Relaxed crystal structures

LaScSiH (I4/mmm), relaxed in r2SCAN:
{"group": "I4/mmm", "cell": {"a": 4.294, "c": 17.123}, "sites": [["La", "4e", 0, 0, 0.3213], ["Sc", "4c", 0, 0.5, 0], ["Si", "4e", 0, 0, 0.107], ["H", "4d", 0, 0.5, 0.25]]}

CaLa2Si2Te2 (R-3m), relaxed in r2SCAN:
{"group": "R-3m", "cell": {"a": 4.31, "c": 36.715}, "sites": [["Ca", "3a", 0, 0, 0], ["La", "6c", 0, 0, 0.4444], ["Te", "6c", 0, 0, 0.2816], ["Si", "6c", 0, 0, 0.1647]]}

La2MgSi2Te2 (R-3m), relaxed in r2SCAN:
{"group": "R-3m", "cell": {"a": 4.236, "c": 35.814}, "sites": [["Mg", "3a", 0, 0, 0], ["La", "6c", 0, 0, 0.4425], ["Te", "6c", 0, 0, 0.2866], ["Si", "6c", 0, 0, 0.1649]]}

NaLa2Si2Te2 (R-3m), relaxed in r2SCAN:
{"group": "R-3m", "cell": {"a": 4.311, "c": 37.173}, "sites": [["Na", "3a", 0, 0, 0], ["La", "6c", 0, 0, 0.4409], ["Te", "6c", 0, 0, 0.2791], ["Si", "6c", 0, 0, 0.1632]]}

CaLa2Si2Te2 (P-3m1), relaxed in r2SCAN:
{"group": "P-3m1", "cell": {"a": 4.292, "c": 12.401}, "sites": [["Ca", "1a", 0, 0, 0], ["La", "2c", 0, 0, 0.3348], ["Te", "2d", "1/3", "2/3", 0.1567], ["Si", "2d", "1/3", "2/3", 0.5057]]}

LaMgSiAs (P-3m1), relaxed in PBEsol:
{"group": "P-3m1", "cell": {"a": 4.243, "c": 11.583}, "sites": [["La", "2c", 0, 0, 0.3252], ["Mg", "2d", "1/3", "2/3", 0.9176], ["As", "2d", "1/3", "2/3", 0.1555], ["Si", "2d", "1/3", "2/3", 0.5056]]}

La2YbSi2Te2 (P-3m1), relaxed in r2SCAN:
{"group": "P-3m1", "cell": {"a": 4.28, "c": 12.333}, "sites": [["Yb", "1a", 0, 0, 0], ["La", "2c", 0, 0, 0.3352], ["Te", "2d", "1/3", "2/3", 0.1531], ["Si", "2d", "1/3", "2/3", 0.5052]]}

La2MgSi2Te2 (P-3m1), relaxed in r2SCAN:
{"group": "P-3m1", "cell": {"a": 4.231, "c": 11.974}, "sites": [["Mg", "1a", 0, 0, 0], ["La", "2c", 0, 0, 0.3277], ["Te", "2d", "1/3", "2/3", 0.1401], ["Si", "2d", "1/3", "2/3", 0.505]]}

La2MgSi2Te2 (P3m1), relaxed in r2SCAN:
{"group": "P3m1", "cell": {"a": 4.297, "c": 12.488}, "sites": [["Mg", "1b", "1/3", "2/3", 0.933], ["Te", "1b", "1/3", "2/3", 0.1454], ["Te", "1c", "2/3", "1/3", 0.8242], ["La", "1a", 0, 0, 0.3083], ["La", "1a", 0, 0, 0.6361], ["Si", "1b", "1/3", "2/3", 0.482], ["Si", "1c", "2/3", "1/3", 0.4697]]}

La2MgSi2Te2 (R3m), relaxed in r2SCAN:
{"group": "R3m", "cell": {"a": 4.233, "c": 71.724}, "sites": [["La", "3a", 0, 0, 0.0308], ["La", "3a", 0, 0, 0.0884], ["La", "3a", 0, 0, 0.2454], ["La", "3a", 0, 0, 0.3028], ["Mg", "3a", 0, 0, 0.143], ["Mg", "3a", 0, 0, 0.1907], ["Te", "3a", 0, 0, 0.6669], ["Te", "3a", 0, 0, 0.453], ["Te", "3a", 0, 0, 0.8334], ["Te", "3a", 0, 0, 0.5473], ["Si", "3a", 0, 0, 0.7272], ["Si", "3a", 0, 0, 0.392], ["Si", "3a", 0, 0, 0.6074], ["Si", "3a", 0, 0, 0.9407]]}
